Relaxed point defects in Cu2InGaS4 (I-42m)

Each is one defect in a periodic cell, named by the atoms that it adds and removes. Nearby atoms may have rearranged, and its site needn't be the most stable one. Unless it was free, the lattice is the bulk crystal's, which may come from another functional.

In in place of one S atom (Cu12Ga6In7S23, charge +3), relaxed in r2SCAN:
48
Lattice="2.7132 -8.1397 -5.3865 2.7132 8.1397 -5.3865 8.1397 -2.7132 5.3865" pbc="T T T"
Cu 5.37 -2.742 -8.062
In 6.691 1.273 -7.229
S 6.661 -4.161 -6.817
S 4.141 -1.299 -6.817
S 9.507 -1.315 -6.796
S 4.137 4.097 -6.815
Ga 5.403 -5.464 -5.438
Ga 10.816 -0.008 -5.421
In 8.091 -2.793 -5.343
Ga 5.201 -0.218 -5.142
S 6.704 -6.682 -3.966
S 4.175 -4.138 -3.98
S 12.069 -1.366 -3.998
S 4.076 6.634 -4.005
S 9.578 -4.171 -3.943
S 6.717 -1.287 -3.888
S 9.559 1.209 -3.925
S 4.14 1.306 -3.896
S 6.631 4.138 -3.942
Cu 5.686 -8.433 -3.059
Cu 2.423 -5.167 -3.079
Cu 8.137 -5.427 -2.684
Cu 5.439 -2.736 -2.658
Cu 2.696 0.004 -2.694
Cu 10.863 2.661 -2.725
Cu 8.071 5.412 -2.695
Cu 10.822 -2.769 -2.64
Cu 8.139 -0.004 -2.622
Cu 5.414 2.732 -2.63
S 9.369 -6.913 -1.467
S 3.98 -1.442 -1.452
S 1.409 1.433 -1.469
S 9.377 3.936 -1.484
S 6.911 -3.961 -1.439
S 9.423 -1.45 -1.426
S 6.847 1.44 -1.426
Ga 2.725 -2.734 -0.06
In 10.762 -5.462 -0.034
Ga 8.163 -2.679 0.026
In 5.455 -0.027 -0.019
In 10.795 -0.016 0.032
Ga 8.12 2.698 0.005
In 5.596 -5.26 0.175
S 9.413 -3.999 1.44
S 6.833 -1.47 1.446
S 9.384 1.431 1.438
Cu 8.103 -0.015 2.664
In 8.106 -2.752 5.275

In in place of one S atom (Cu12Ga6In7S23, charge -1), loosely relaxed in r2SCAN:
48
Lattice="2.7132 -8.1397 -5.3865 2.7132 8.1397 -5.3865 8.1397 -2.7132 5.3865" pbc="T T T"
In 5.423 0.01 -10.639
Cu 5.37 -2.726 -8.003
In 6.581 1.189 -7.483
S 6.686 -4.177 -6.803
S 4.067 -1.317 -6.781
S 9.477 -1.315 -6.83
S 4.161 4.06 -6.786
In 8.027 2.574 -5.544
Ga 5.389 -5.432 -5.398
Ga 10.68 0.044 -5.418
Ga 5.48 0.108 -5.375
Ga 5.499 5.286 -5.363
In 8.05 -2.727 -5.319
In 2.723 2.652 -5.288
S 6.794 -6.686 -4.055
S 9.578 -4.151 -3.971
S 4.15 -4.05 -4.029
S 11.938 -1.267 -4.035
S 4.137 6.523 -4.011
S 6.674 -1.307 -3.875
S 9.553 1.304 -3.918
S 6.755 4.108 -3.906
S 4.083 1.235 -3.813
Cu 2.386 -5.085 -3.15
Cu 5.738 -8.426 -3.136
Cu 8.132 -5.389 -2.688
Cu 8.16 -0.04 -2.706
Cu 5.423 2.705 -2.683
Cu 5.448 -2.748 -2.616
Cu 10.823 -2.736 -2.647
Cu 2.655 -0.057 -2.601
Cu 10.867 2.658 -2.635
Cu 8.143 5.41 -2.642
S 9.32 -6.92 -1.46
S 6.936 -3.96 -1.385
S 3.967 -1.493 -1.401
S 9.429 -1.422 -1.38
S 1.375 1.422 -1.378
S 6.905 1.439 -1.444
S 9.447 3.991 -1.383
In 10.731 -5.417 -0.085
In 5.489 -0.047 -0.069
Ga 8.156 -2.719 0.026
Ga 8.148 2.706 0.01
S 6.852 -1.456 1.449
S 9.388 -4.015 1.474
S 9.395 1.427 1.46
Cu 8.113 -0.014 2.708

In in place of one Cu atom (Cu11Ga6In7S24, charge +2), relaxed in r2SCAN:
48
Lattice="2.7132 -8.1397 -5.3865 2.7132 8.1397 -5.3865 8.1397 -2.7132 5.3865" pbc="T T T"
Cu 5.436 -2.719 -8.079
S 6.709 -4.145 -6.831
S 4.18 -1.271 -6.832
S 9.566 -1.296 -6.835
S 6.814 1.193 -6.705
S 4.044 4.231 -6.7
Ga 5.491 -5.478 -5.451
In 8.139 -2.727 -5.379
Ga 5.372 -0.056 -5.308
S 4.235 -4.027 -4.066
S 12.041 -1.398 -4.07
S 6.704 -6.697 -3.96
S 9.577 -4.158 -3.959
S 6.717 -1.278 -3.939
S 9.586 1.239 -3.937
S 4.157 1.28 -3.924
S 6.694 4.137 -3.921
S 4.151 6.696 -3.945
Cu 5.464 -8.165 -2.74
In 2.711 -5.425 -2.703
Cu 8.145 -5.43 -2.71
Cu 10.819 -2.762 -2.651
Cu 2.708 -0.001 -2.69
Cu 8.137 -0.009 -2.675
Cu 5.43 2.701 -2.66
Cu 5.463 -2.671 -2.637
S 9.412 -6.88 -1.463
S 1.433 1.452 -1.458
S 9.385 3.971 -1.455
S 6.881 -3.996 -1.443
S 9.411 -1.451 -1.433
S 3.985 -1.428 -1.424
S 6.872 1.431 -1.435
Ga 8.075 -8.098 -0.077
In 10.766 -5.339 -0.094
In 0.065 -0.093 -0.11
Ga 8.118 -2.7 -0.003
In 5.446 0.006 0
Ga 8.123 2.705 -0.003
In 5.518 -5.352 0.094
Ga 2.79 -2.662 0.067
In 10.751 -0.067 0.105
S 9.401 -3.97 1.433
S 6.861 -1.439 1.43
S 9.4 1.47 1.454
Cu 8.105 -5.398 2.65
Cu 5.429 -2.708 2.677
Cu 8.137 -0.001 2.666

In in place of one Cu atom (Cu11Ga6In7S24, charge +1, atomic moments summing to 0.7 μB), loosely relaxed in r2SCAN:
48
Lattice="2.7132 -8.1397 -5.3865 2.7132 8.1397 -5.3865 8.1397 -2.7132 5.3865" pbc="T T T"
Cu 5.427 -2.707 -8.077
S 6.733 -4.142 -6.874
S 9.551 -1.296 -6.862
S 4.191 -1.229 -6.843
S 6.86 1.158 -6.639
S 4.017 4.265 -6.648
Ga 5.494 -5.439 -5.474
In 8.137 -2.719 -5.388
Ga 5.419 -0.062 -5.297
S 4.286 -3.981 -4.133
S 11.982 -1.431 -4.121
S 6.687 -6.691 -3.983
S 9.553 -4.174 -3.962
S 6.735 -1.3 -3.904
S 9.621 1.234 -3.918
S 4.162 1.262 -3.926
S 6.696 4.142 -3.931
S 4.132 6.73 -3.933
Cu 5.448 -8.141 -2.742
In 2.729 -5.434 -2.711
Cu 8.124 -5.441 -2.709
Cu 10.8 -2.759 -2.66
Cu 2.707 -0.011 -2.691
Cu 8.153 -0.005 -2.675
Cu 5.443 2.69 -2.681
Cu 5.453 -2.692 -2.621
S 9.389 -6.884 -1.46
S 1.439 1.45 -1.461
S 9.379 3.962 -1.467
S 6.88 -4.003 -1.426
S 3.976 -1.443 -1.416
S 9.42 -1.444 -1.414
S 6.879 1.429 -1.435
Ga 8.062 -8.123 -0.08
In 10.795 -5.349 -0.111
Ga 8.125 -2.702 -0.002
In 5.441 0.006 -0.004
Ga 8.127 2.711 -0.002
In 5.517 -5.379 0.109
Ga 2.755 -2.659 0.083
In 10.775 -0.039 0.114
S 9.408 -3.978 1.424
S 6.856 -1.444 1.429
S 9.377 1.472 1.475
Cu 8.132 -5.402 2.658
Cu 5.425 -2.711 2.679
Cu 8.123 -0.007 2.682
In 8.172 -2.787 5.287

One Cu vacancy (Cu31Ga16In16S64, charge -1), relaxed in r2SCAN:
127
Lattice="0 -10.8529 -10.773 -10.8529 0 -10.773 10.8529 0 -10.773" pbc="T T T"
Cu 2.681 -10.823 -29.584
S 1.217 -9.557 -28.383
Ga 0.031 -10.836 -26.951
In 2.651 -8.169 -26.968
Ga 5.417 -10.848 -26.93
S -1.277 -9.592 -25.509
S 4.142 -9.568 -25.515
S 1.272 -6.688 -25.507
Cu -0.002 -8.14 -24.255
Cu -8.14 -10.851 -24.23
Cu 2.711 -10.851 -24.246
Cu 8.14 -10.85 -24.225
Cu -5.415 -8.144 -24.246
Cu 5.412 -8.133 -24.242
S -3.986 -9.42 -22.975
S 1.435 -9.413 -22.978
S 6.847 -9.409 -22.984
S -1.438 -6.868 -22.977
S 3.983 -6.858 -22.972
S 1.44 -3.984 -22.974
Ga -2.717 -8.14 -21.55
Ga 2.713 -8.141 -21.55
In -5.437 -10.843 -21.533
In 10.819 -10.793 -21.494
Ga 8.153 -8.172 -21.532
In -0.004 -5.422 -21.546
In 5.432 -5.431 -21.53
Ga 2.7 -2.699 -21.541
S -6.878 -9.412 -20.114
S -1.442 -9.413 -20.116
S 3.986 -9.41 -20.115
S 9.416 -9.363 -20.089
S -3.99 -6.87 -20.116
S 1.44 -6.866 -20.117
S 6.873 -6.865 -20.113
S -1.443 -3.985 -20.115
S 3.98 -3.98 -20.117
S 1.436 -1.425 -20.116
Cu 8.155 -10.83 -18.884
Cu -2.717 -5.426 -18.85
Cu -0.001 -2.703 -18.852
Cu -5.438 -8.14 -18.849
Cu -0.001 -8.139 -18.85
Cu 5.434 -8.139 -18.848
Cu 2.712 -5.424 -18.848
Cu 8.163 -5.446 -18.809
Cu -5.429 -2.715 -18.849
Cu 5.424 -2.71 -18.849
S -4.152 -9.576 -17.586
S 1.275 -9.578 -17.585
S 6.713 -9.575 -17.584
S -6.716 -6.707 -17.583
S -1.277 -6.701 -17.586
S 4.151 -6.702 -17.587
S 9.629 -6.718 -17.614
S -4.156 -4.155 -17.583
S 6.697 -4.151 -17.587
S 1.273 -4.148 -17.587
S -1.279 -1.269 -17.589
S 4.15 -1.27 -17.589
Ga 5.436 -10.844 -16.166
In 8.196 -8.11 -16.198
Ga -5.44 -5.438 -16.166
Ga 0 -5.424 -16.159
Ga 5.432 -5.43 -16.157
Ga 10.816 -5.445 -16.178
In -2.707 -2.705 -16.162
In 2.714 -2.704 -16.151
In -2.717 -8.14 -16.148
In 2.715 -8.137 -16.149
In 8.136 -2.719 -16.149
S -1.27 -9.58 -14.725
S 4.155 -9.585 -14.728
S -4.159 -6.694 -14.727
S 1.267 -6.7 -14.724
S 6.708 -6.71 -14.744
S -6.697 -4.153 -14.73
S -1.278 -4.159 -14.728
S 4.152 -4.157 -14.729
S 9.585 -4.14 -14.72
S -4.159 -1.275 -14.73
S 1.264 -1.286 -14.72
S 6.698 -1.266 -14.727
Cu -8.143 -5.422 -13.468
Cu -2.717 -5.427 -13.456
Cu 2.71 -5.427 -13.455
Cu 8.14 -5.429 -13.473
Cu -5.429 -2.714 -13.462
Cu -0.005 -2.724 -13.454
Cu 5.425 -2.712 -13.462
Cu -2.714 -0.004 -13.469
Cu -0.002 -8.139 -13.444
S 1.444 -9.417 -12.193
S -1.448 -6.861 -12.191
S 4.003 -6.87 -12.213
S -3.991 -3.985 -12.198
S 1.426 -3.999 -12.187
S 6.867 -3.99 -12.203
S -6.865 -1.44 -12.199
S -1.443 -1.442 -12.201
S 3.983 -1.438 -12.2
S 9.424 -1.427 -12.185
Ga 2.694 -8.105 -10.761
In 5.417 -5.425 -10.772
Ga -2.704 -2.725 -10.768
Ga 2.709 -2.721 -10.777
Ga 8.14 -2.707 -10.778
In 0 -0.003 -10.772
In 5.432 0 -10.771
In 0.029 -5.482 -10.722
S 1.428 -6.917 -9.319
S -1.44 -3.999 -9.343
S 3.982 -3.986 -9.339
S -3.985 -1.443 -9.347
S 1.439 -1.442 -9.342
S 6.866 -1.445 -9.34
Cu 2.692 -5.457 -8.109
Cu -0.001 -2.723 -8.077
Cu -2.716 -0.002 -8.075
Cu 2.714 -0.001 -8.076
S 1.275 -4.161 -6.815
S -1.275 -1.278 -6.814
S 4.152 -1.275 -6.81
In 2.702 -2.722 -5.388
Ga -0.003 -0.002 -5.386
S 1.275 -1.268 -3.955
Cu 0.001 -2.7 -2.68
